Relaxed structures from a DFT study of the aqueous equilibrium [Fe(H2O)6]³⁺ + HS⁻ ⇌ [Fe(HS)(H2O)5]²⁺ + H2O; ligand, in any protonation state: sulfide

They can include metastable forms and fragments. Learned potentials proposed many of the starting structures.

A dissolved species (1 Fe, 11 H, 5 O and 1 S atoms, charge +2, sextet), relaxed in B3LYP-D4 in a continuum of water:
18
pbc="F F F"
Fe 0.116 -0.345 -0.21
S 0.129 -2.393 -1.251
O -0.209 -1.059 1.737
O -1.925 0.043 -0.408
O 0.244 1.603 0.765
O 2.177 -0.448 0.136
O 0.49 0.822 -1.905
H -0.715 -1.875 1.888
H -2.178 0.858 -0.875
H 0.304 1.773 -1.827
H -0.573 1.926 1.179
H 2.726 0.267 -0.232
H 0.18 0.545 -2.784
H 2.462 -0.568 1.059
H -2.458 0.011 0.405
H -0.514 -0.416 2.399
H 0.939 1.699 1.437
H -1.196 -2.441 -1.515

A dissolved species (1 Fe, 13 H, 6 O and 1 S atoms, charge +2, sextet), relaxed in B3LYP-D4 in a continuum of water:
21
pbc="F F F"
Fe 0.227 0.316 0.078
S 2.191 1.35 0.675
O 1.211 -0.798 -1.653
O -0.796 2.182 0.578
O -0.641 0.181 2.187
O -1.599 -0.637 -0.444
O -0.106 1.435 -1.824
O 0.856 -1.643 0.865
H 2.976 0.25 0.683
H 0.665 -1.528 -1.99
H 2.088 -1.186 -1.496
H -1.271 2.063 1.418
H -1.422 2.585 -0.045
H -0.028 0.007 2.92
H -1.36 -0.465 2.289
H -1.824 -0.662 -1.389
H -1.725 -1.542 -0.113
H -1.031 1.514 -2.112
H 0.342 0.927 -2.521
H 0.392 -1.961 1.656
H 0.857 -2.387 0.241

A dissolved species (1 Fe, 11 H, 5 O and 1 S atoms, charge +2, sextet), relaxed in B3LYP-D4 in a continuum of water:
18
pbc="F F F"
Fe 0.364 0.015 -0.225
S 1.945 0.428 -1.843
O 0.263 -2.064 -0.462
O -1.025 -0.43 1.401
O 1.841 -0.259 1.23
O -1.324 0.212 -1.436
O 0.12 1.999 0.415
H 1.934 0.441 1.899
H -0.489 -2.512 -0.038
H -1.929 -0.094 1.285
H 0.22 2.743 -0.203
H -1.902 0.976 -1.267
H -0.746 -0.139 2.285
H -0.666 2.191 0.954
H 0.39 -2.485 -1.328
H -1.905 -0.563 -1.523
H 1.075 0.643 -2.856
H 1.835 -1.104 1.712

A dissolved species with 12 outer waters (1 Fe, 35 H, 17 O and 1 S atoms, charge +2, sextet), relaxed in B3LYP-D4 in a continuum of water:
54
pbc="F F F"
Fe 0.602 -1.052 -0.02
S 0.192 -3.273 -0.592
O 0.166 -1.283 2.004
O -1.272 -0.345 -0.381
O 0.996 1.074 0.569
O 2.58 -1.434 0.343
O 1.151 -0.442 -1.951
H -0.577 -1.923 2.198
H -1.495 0.218 -1.166
H 1.161 0.539 -2.043
H 0.46 1.309 1.363
H 3.22 -1.138 -0.369
H 0.56 -0.766 -2.677
H 2.946 -1.071 1.2
H -2.091 -0.539 0.161
H -0.083 -0.434 2.449
H 1.922 1.361 0.769
H -1.105 -3.109 -0.923
O 0.797 2.314 -1.882
H 0.717 2.088 -0.928
H -0.089 2.116 -2.255
O 3.605 2.063 -1.817
H 2.666 2.235 -2.044
H 4.131 2.682 -2.346
O -3.238 1.394 2.776
H -3.68 1.337 3.639
H -3.58 2.209 2.373
O -1.97 -2.805 2.475
H -2.583 -2.192 1.996
H -1.974 -3.626 1.959
O 3.694 -0.28 2.471
H 3.093 -0.166 3.223
H 3.725 0.599 2.03
O -3.344 -0.852 1.161
H -3.427 -0.062 1.743
H -4.225 -0.992 0.736
O -0.593 -1.093 -3.937
H -0.247 -1.103 -4.844
H -1.097 -1.918 -3.845
O -1.628 1.118 -2.628
H -1.396 0.402 -3.262
H -2.493 1.457 -2.904
O -0.495 1.202 2.855
H -0.152 1.591 3.674
H -1.474 1.334 2.872
O 4.353 -0.576 -1.451
H 4.098 0.348 -1.681
H 4.314 -1.066 -2.287
O -5.789 -1.268 -0.014
H -5.814 -1.008 -0.948
H -6.047 -2.203 -0.016
O 3.543 2.01 0.925
H 3.698 2.111 -0.045
H 3.566 2.906 1.294
